Relaxed point defects in Ce3Si6N11 (P4bm)

Each is one defect in a periodic cell, named by the atoms that it adds and removes. Nearby atoms may have rearranged, and its site needn't be the most stable one. Unless it was free, the lattice is the bulk crystal's, which may come from another functional.

One N vacancy (Ce18N65Si36, net moment 19 μB), relaxed in r2SCAN:
119
Lattice="0 -10.1263 0 -10.1403 -10.1263 0 0 -20.2527 -14.5577" pbc="T T T"
Ce -8.305 -37.266 -14.528
Ce -6.868 -32.182 -14.543
Ce -3.272 -28.576 -14.543
Ce -1.836 -23.492 -14.528
Si -8.946 -34.249 -14.335
Si -3.86 -31.546 -14.342
Si -6.281 -29.212 -14.342
Si -1.194 -26.509 -14.335
N 0 -25.316 -14.212
N -7.407 -34.677 -13.679
N -4.315 -33.089 -13.672
N -9.371 -32.714 -13.67
N -2.301 -31.171 -13.666
N -7.84 -29.587 -13.666
N -0.769 -28.044 -13.67
N -5.825 -27.669 -13.672
N -2.733 -26.081 -13.679
Si -9.338 -32.498 -11.96
Si -8.036 -29.57 -11.951
Si -5.87 -27.438 -11.959
Si -2.955 -26.118 -11.967
Si -7.185 -24.514 -11.967
Si -4.27 -23.193 -11.959
Si -2.104 -21.062 -11.951
Si -0.802 -18.134 -11.96
N -8.337 -31.177 -11.424
N -9.339 -28.558 -11.41
N -4.265 -27.13 -11.427
N -6.878 -26.121 -11.435
N -3.262 -24.511 -11.435
N -5.875 -23.502 -11.427
N -0.801 -22.074 -11.41
N -1.804 -19.454 -11.424
N -8.575 -33.886 -11.167
N -6.63 -28.828 -11.167
N -1.566 -26.872 -11.167
N -3.51 -21.803 -11.167
Ce -8.306 -27.135 -9.675
Ce -5.07 -25.316 -9.71
Ce -1.835 -23.497 -9.675
Ce -6.906 -22.074 -9.68
Ce 0 -20.253 -9.7
Ce -3.235 -18.432 -9.68
Si -6.261 -29.192 -9.482
Si -8.948 -24.13 -9.487
Si -3.879 -21.439 -9.482
Si -1.192 -16.376 -9.487
N -5.07 -20.253 -9.367
N 0 -15.189 -9.369
N -7.796 -29.621 -8.82
N -5.829 -27.658 -8.823
N -7.414 -24.561 -8.823
N -4.312 -22.974 -8.823
N -9.379 -22.597 -8.823
N -2.345 -21.01 -8.82
N -0.761 -17.908 -8.823
N -2.726 -15.945 -8.823
Si -7.19 -24.518 -7.113
Si -4.276 -23.194 -7.112
Si -9.344 -22.376 -7.112
Si -2.12 -21.051 -7.11
Si -8.02 -19.455 -7.11
Si -0.796 -18.13 -7.112
Si -5.864 -17.311 -7.112
Si -2.95 -15.987 -7.113
N -9.33 -28.565 -6.58
N -6.873 -26.121 -6.579
N -5.882 -23.501 -6.58
N -8.336 -21.059 -6.58
N -1.804 -19.446 -6.58
N -4.258 -17.004 -6.58
N -3.267 -14.384 -6.579
N -0.81 -11.94 -6.58
N -8.583 -23.764 -6.315
N -3.514 -21.805 -6.319
N -6.626 -18.701 -6.319
N -1.557 -16.741 -6.315
Ce -5.07 -15.189 -4.861
Ce 0 -10.126 -4.862
Ce -6.908 -22.076 -4.832
Ce -3.232 -18.429 -4.832
Ce -8.306 -17.01 -4.832
Ce -1.835 -13.369 -4.832
Si -8.95 -24.13 -4.631
Si -6.26 -19.067 -4.637
Si -1.191 -16.375 -4.631
Si -3.88 -11.312 -4.637
N -5.07 -20.253 -4.51
N 0 -15.189 -4.511
N -9.381 -22.595 -3.971
N -7.798 -19.496 -3.98
N -5.831 -17.53 -3.979
N -2.726 -15.946 -3.968
N -7.414 -14.433 -3.968
N -4.309 -12.849 -3.979
N -2.342 -10.883 -3.98
N -0.759 -7.784 -3.971
Si -9.345 -22.376 -2.259
Si -8.026 -19.46 -2.271
Si -5.866 -17.307 -2.269
Si -2.949 -15.986 -2.258
Si -7.192 -14.393 -2.258
Si -4.274 -13.072 -2.269
Si -2.114 -10.919 -2.271
Si -0.795 -8.003 -2.259
N -9.327 -18.438 -1.731
N -6.879 -16 -1.727
N -3.262 -14.379 -1.727
N -5.875 -13.382 -1.733
N -0.814 -11.941 -1.731
N -8.336 -10.933 -1.732
N -1.804 -9.319 -1.732
N -4.265 -6.871 -1.733
N -6.617 -18.714 -1.482
N -8.582 -13.635 -1.462
N -3.523 -11.665 -1.482
N -1.559 -6.617 -1.462
Ce -5.07 -15.189 -0.007
Ce 0 -10.126 -0.008
